Relaxed structures from a DFT study of the (10-13) twin boundary in WC-type TaN

They can include metastable forms and reference structures, such as a clean host or a free molecule. Learned potentials proposed many of the starting structures, and made any amorphous part.

One form of the boundary (TaN), relaxed in r2SCAN:
{"group": "Cmc2_1", "cell": {"a": 2.937, "b": 16.313, "c": 25.808}, "sites": [["N", "4a", 0, 0.0313, 0.235], ["N", "4a", 0, 0.0801, 0.1254], ["N", "4a", 0, 0.0872, 0.3443], ["N", "4a", 0, 0.1403, 0.0199], ["N", "4a", 0, 0.15, 0.4501], ["N", "4a", 0, 0.2025, 0.9165], ["N", "4a", 0, 0.2129, 0.5541], ["N", "4a", 0, 0.2621, 0.8129], ["N", "4a", 0, 0.2739, 0.6549], ["N", "4a", 0, 0.3697, 0.1871], ["N", "4a", 0, 0.3767, 0.283], ["N", "4a", 0, 0.4331, 0.09], ["N", "4a", 0, 0.4438, 0.3809], ["N", "4a", 0, 0.4946, 0.9853], ["Ta", "4a", 0, 0.0123, 0.0499], ["Ta", "4a", 0, 0.0494, 0.6554], ["Ta", "4a", 0, 0.0741, 0.9452], ["Ta", "4a", 0, 0.1363, 0.8418], ["Ta", "4a", 0, 0.1607, 0.2733], ["Ta", "4a", 0, 0.192, 0.7347], ["Ta", "4a", 0, 0.2175, 0.3759], ["Ta", "4a", 0, 0.2795, 0.4799], ["Ta", "4a", 0, 0.3017, 0.1186], ["Ta", "4a", 0, 0.3415, 0.584], ["Ta", "4a", 0, 0.3668, 0.0143], ["Ta", "4a", 0, 0.4005, 0.6891], ["Ta", "4a", 0, 0.4297, 0.9086], ["Ta", "4a", 0, 0.4923, 0.7998]]}

One form of the boundary (TaN), relaxed in r2SCAN:
{"group": "Cmc2_1", "cell": {"a": 2.937, "b": 16.313, "c": 26.283}, "sites": [["N", "4a", 0, 0.0156, 0.5023], ["N", "4a", 0, 0.0501, 0.9027], ["N", "4a", 0, 0.0765, 0.6046], ["N", "4a", 0, 0.1296, 0.8001], ["N", "4a", 0, 0.1379, 0.7041], ["N", "4a", 0, 0.2167, 0.1741], ["N", "4a", 0, 0.2518, 0.3377], ["N", "4a", 0, 0.2772, 0.0716], ["N", "4a", 0, 0.3086, 0.4357], ["N", "4a", 0, 0.3392, 0.969], ["N", "4a", 0, 0.3692, 0.5375], ["N", "4a", 0, 0.3918, 0.8692], ["N", "4a", 0, 0.4313, 0.6358], ["N", "4a", 0, 0.435, 0.7758], ["Ta", "4a", 0, 0.0256, 0.757], ["Ta", "4a", 0, 0.0801, 0.4267], ["Ta", "4a", 0, 0.1353, 0.3116], ["Ta", "4a", 0, 0.1434, 0.531], ["Ta", "4a", 0, 0.1473, 0.1008], ["Ta", "4a", 0, 0.2061, 0.6343], ["Ta", "4a", 0, 0.2104, 0.9981], ["Ta", "4a", 0, 0.2693, 0.8962], ["Ta", "4a", 0, 0.3016, 0.2553], ["Ta", "4a", 0, 0.3691, 0.7063], ["Ta", "4a", 0, 0.3746, 0.3604], ["Ta", "4a", 0, 0.4353, 0.4628], ["Ta", "4a", 0, 0.4406, 0.1666], ["Ta", "4a", 0, 0.4971, 0.565]]}

One form of the boundary (TaN), relaxed in r2SCAN:
{"group": "Cmc2_1", "cell": {"a": 2.937, "b": 16.313, "c": 24.217}, "sites": [["N", "4a", 0, 0.0229, 0.4037], ["N", "4a", 0, 0.0829, 0.5176], ["N", "4a", 0, 0.1488, 0.6235], ["N", "4a", 0, 0.1985, 0.2687], ["N", "4a", 0, 0.2075, 0.0846], ["N", "4a", 0, 0.2699, 0.9789], ["N", "4a", 0, 0.3207, 0.3375], ["N", "4a", 0, 0.3317, 0.8736], ["N", "4a", 0, 0.3597, 0.2266], ["N", "4a", 0, 0.3769, 0.4424], ["N", "4a", 0, 0.4376, 0.5549], ["N", "4a", 0, 0.4823, 0.7836], ["N", "4a", 0, 0.4902, 0.668], ["Ta", "4a", 0, 0.0351, 0.7318], ["Ta", "4a", 0, 0.0838, 0.1221], ["Ta", "4a", 0, 0.0999, 0.3245], ["Ta", "4a", 0, 0.1413, 0.01], ["Ta", "4a", 0, 0.1496, 0.437], ["Ta", "4a", 0, 0.2031, 0.7753], ["Ta", "4a", 0, 0.2041, 0.8991], ["Ta", "4a", 0, 0.2133, 0.5469], ["Ta", "4a", 0, 0.2685, 0.1594], ["Ta", "4a", 0, 0.3731, 0.7214], ["Ta", "4a", 0, 0.4332, 0.0873], ["Ta", "4a", 0, 0.4427, 0.3589], ["Ta", "4a", 0, 0.496, 0.9734]]}

The boundary's supercell (84 N and 84 Ta atoms), relaxed in r2SCAN:
168
Lattice="8.8095 0 0 4.4048 8.1564 0 0 0 25.8079" pbc="T T T"
Ta 5.873 5.984 0.369
Ta 8.81 5.984 0.369
Ta 11.746 5.984 0.369
N 2.936 2.29 0.514
N 5.873 2.29 0.514
N 8.809 2.29 0.514
Ta 2.936 0.201 1.289
Ta 5.873 0.201 1.289
Ta 8.81 0.201 1.289
N 4.405 4.684 1.395
N 7.341 4.684 1.394
N 10.278 4.684 1.395
Ta 1.468 2.586 2.169
Ta 4.405 2.586 2.169
Ta 7.341 2.586 2.169
N 5.873 7.066 2.324
N 8.81 7.066 2.324
N 11.746 7.066 2.324
Ta 2.937 4.922 3.06
Ta 5.873 4.922 3.06
Ta 8.809 4.922 3.06
N 2.936 1.307 3.236
N 5.873 1.307 3.236
N 8.81 1.307 3.236
N 4.405 3.691 3.996
N 7.341 3.691 3.996
N 10.278 3.691 3.996
Ta 4.405 7.351 4.011
Ta 7.341 7.351 4.011
Ta 10.278 7.351 4.012
N 5.873 6.032 4.828
N 8.809 6.032 4.828
N 11.746 6.032 4.828
Ta 1.468 1.625 4.882
Ta 4.405 1.625 4.881
Ta 7.341 1.625 4.881
N 2.936 0.508 6.064
N 5.873 0.508 6.065
N 8.81 0.508 6.064
Ta 4.404 5.022 6.056
Ta 7.341 5.024 6.057
Ta 10.278 5.02 6.056
Ta 2.937 2.62 7.054
Ta 5.873 2.619 7.054
Ta 8.809 2.62 7.054
N 5.873 6.144 7.303
N 8.809 6.144 7.303
N 11.746 6.144 7.303
Ta 1.468 0.123 7.736
Ta 4.405 0.124 7.736
Ta 7.341 0.124 7.736
N 4.405 3.879 8.076
N 7.341 3.879 8.077
N 10.278 3.879 8.075
Ta 4.405 5.932 8.82
Ta 7.341 5.932 8.82
Ta 10.278 5.932 8.819
N 2.936 1.421 8.885
N 5.873 1.421 8.885
N 8.81 1.421 8.885
Ta 2.937 3.547 9.7
Ta 5.873 3.547 9.7
Ta 8.81 3.547 9.7
N 5.873 7.239 9.83
N 8.81 7.239 9.83
N 11.746 7.239 9.83
Ta 1.468 1.145 10.544
Ta 4.405 1.145 10.544
Ta 7.341 1.145 10.544
N 4.405 4.853 10.75
N 7.341 4.853 10.75
N 10.278 4.853 10.749
Ta 4.405 6.947 11.488
Ta 7.341 6.947 11.488
Ta 10.278 6.947 11.488
N 2.937 2.446 11.617
N 5.873 2.446 11.617
N 8.81 2.446 11.617
Ta 2.937 4.559 12.383
Ta 5.873 4.559 12.383
Ta 8.81 4.559 12.383
N 1.468 0.087 12.526
N 4.405 0.087 12.526
N 7.341 0.087 12.526
Ta 1.468 2.172 13.273
Ta 4.405 2.172 13.273
Ta 7.341 2.172 13.273
N 4.405 5.866 13.418
N 7.341 5.866 13.418
N 10.278 5.866 13.418
Ta 4.405 7.956 14.193
Ta 7.341 7.956 14.193
Ta 10.278 7.956 14.193
N 2.937 3.473 14.298
N 5.873 3.473 14.298
N 8.81 3.473 14.298
Ta 5.873 5.57 15.073
Ta 8.81 5.57 15.073
Ta 11.746 5.57 15.073
N 1.468 1.09 15.228
N 4.405 1.09 15.228
N 7.341 1.09 15.228
Ta 4.405 3.234 15.964
Ta 7.341 3.234 15.964
Ta 10.278 3.234 15.964
N 4.405 6.85 16.14
N 7.341 6.85 16.14
N 10.278 6.85 16.14
Ta 2.937 0.805 16.916
Ta 5.873 0.805 16.915
Ta 8.81 0.805 16.915
N 2.937 4.465 16.9
N 5.873 4.466 16.9
N 8.81 4.465 16.9
N 1.468 2.124 17.732
N 4.405 2.124 17.732
N 7.341 2.124 17.732
Ta 5.873 6.531 17.785
Ta 8.81 6.531 17.785
Ta 11.746 6.531 17.785
Ta 2.937 3.136 18.96
Ta 5.873 3.133 18.961
Ta 8.81 3.134 18.96
N 4.405 7.649 18.968
N 7.341 7.648 18.968
N 10.278 7.649 18.968
Ta 4.406 5.537 19.958
Ta 7.341 5.537 19.958
Ta 10.277 5.537 19.958
N 1.468 2.013 20.207
N 4.405 2.013 20.207
N 7.341 2.013 20.207
Ta 5.873 8.033 20.64
Ta 8.81 8.033 20.64
Ta 11.746 8.033 20.64
N 2.937 4.277 20.979
N 5.873 4.277 20.981
N 8.81 4.277 20.98
Ta 2.936 2.225 21.723
Ta 5.873 2.225 21.724
Ta 8.81 2.225 21.724
N 4.404 6.736 21.789
N 7.341 6.736 21.788
N 10.278 6.736 21.789
Ta 4.405 4.609 22.604
Ta 7.341 4.609 22.604
Ta 10.278 4.609 22.603
N 1.468 0.918 22.734
N 4.405 0.918 22.734
N 7.341 0.918 22.734
Ta 5.873 7.011 23.448
Ta 8.81 7.011 23.448
Ta 11.746 7.011 23.448
N 2.936 3.304 23.653
N 5.873 3.304 23.653
N 8.81 3.304 23.653
Ta 2.936 1.209 24.392
Ta 5.873 1.209 24.392
Ta 8.81 1.209 24.392
N 4.405 5.71 24.521
N 7.341 5.71 24.521
N 10.278 5.71 24.521
Ta 4.405 3.597 25.287
Ta 7.341 3.597 25.287
Ta 10.278 3.597 25.287
N 5.873 8.069 25.43
N 8.81 8.069 25.43
N 11.746 8.069 25.43

The cleaved cell (28 N and 28 Ta atoms), relaxed in r2SCAN:
56
Lattice="2.9365 0 0 1.4683 8.1564 0 0 0 38.8079" pbc="T T F"
N 2.937 3.992 6.351
Ta 1.469 4.895 7.192
Ta 2.937 2.488 7.956
N 2.937 6.302 8.186
Ta 1.469 0.17 8.819
N 1.469 3.856 9.015
Ta 1.469 5.98 9.781
N 2.937 1.491 9.911
Ta 2.937 3.575 10.664
N 2.937 7.281 10.821
Ta 1.469 1.198 11.55
N 1.469 4.88 11.714
Ta 1.469 6.982 12.472
N 2.937 2.497 12.598
Ta 2.937 4.599 13.361
N 1.469 0.124 13.512
Ta 1.469 2.216 14.264
N 1.469 5.905 14.397
Ta 1.469 7.996 15.179
N 2.937 3.518 15.279
Ta 2.937 5.612 16.056
N 1.469 1.133 16.211
Ta 1.469 3.278 16.948
N 1.469 6.893 17.123
Ta 2.937 0.849 17.9
N 2.937 4.51 17.885
N 1.469 2.169 18.716
Ta 2.937 6.576 18.771
Ta 2.937 3.176 19.944
N 1.469 7.691 19.953
Ta 1.469 5.578 20.942
N 1.469 2.053 21.19
Ta 2.937 8.073 21.627
N 2.937 4.319 21.963
Ta 2.937 2.266 22.705
N 1.469 6.774 22.776
Ta 1.469 4.649 23.588
N 1.469 0.954 23.714
Ta 2.937 7.045 24.438
N 2.937 3.346 24.635
Ta 2.937 1.249 25.364
N 1.469 5.746 25.52
Ta 1.469 3.644 26.269
N 2.937 8.098 26.4
Ta 2.937 6.012 27.193
N 2.937 2.337 27.285
Ta 2.937 0.226 28.051
N 1.469 4.734 28.242
Ta 1.469 2.634 28.916
N 2.937 7.115 29.125
N 2.937 1.336 29.88
Ta 2.937 4.96 29.993
N 1.469 3.646 30.783
Ta 1.469 7.48 30.782
Ta 1.469 1.678 31.597
N 2.937 0.772 32.457

The cleaved cell (28 N and 28 Ta atoms), relaxed in r2SCAN:
56
Lattice="2.9365 0 0 1.4683 8.1564 0 0 0 38.8079" pbc="T T F"
Ta 1.443 1.886 6.614
N 2.911 3.469 6.681
N 2.911 0.682 7.71
Ta 1.443 4.704 7.794
N 2.911 6.101 8.736
Ta 2.911 2.565 8.787
Ta 1.443 0.125 9.327
N 1.443 3.875 9.759
Ta 1.443 5.936 10.372
N 2.911 1.407 10.577
Ta 2.911 3.548 11.371
N 2.911 7.226 11.396
Ta 1.443 1.131 12.183
N 1.443 4.856 12.363
Ta 1.443 6.934 13.091
N 2.911 2.438 13.257
Ta 2.911 4.561 14.017
N 1.443 0.074 14.142
Ta 1.443 2.166 14.905
N 1.443 5.865 15.036
Ta 1.443 7.948 15.813
N 2.911 3.471 15.924
Ta 2.911 5.568 16.7
N 1.443 1.084 16.85
Ta 1.443 3.232 17.591
N 1.443 6.848 17.763
Ta 2.911 0.802 18.539
N 2.911 4.465 18.527
N 1.443 2.121 19.357
Ta 2.911 6.53 19.412
Ta 2.911 3.129 20.586
N 1.443 7.646 20.592
Ta 1.443 5.531 21.584
N 1.443 2.011 21.832
Ta 2.911 8.031 22.262
N 2.911 4.275 22.609
Ta 2.911 2.224 23.349
N 1.443 6.731 23.409
Ta 1.443 4.6 24.236
N 1.443 0.916 24.351
Ta 2.911 7.007 25.062
N 2.911 3.302 25.295
Ta 2.911 1.214 26.007
N 1.443 5.697 26.139
Ta 1.443 3.585 26.952
N 2.911 8.067 27.014
Ta 2.911 5.966 27.783
N 2.911 2.307 27.99
Ta 2.911 0.211 28.653
N 1.443 4.697 28.866
N 2.911 7.069 29.615
Ta 1.443 2.534 29.739
N 2.911 1.22 30.524
Ta 2.911 5.057 30.519
Ta 1.443 7.41 31.334
N 2.911 6.504 32.194
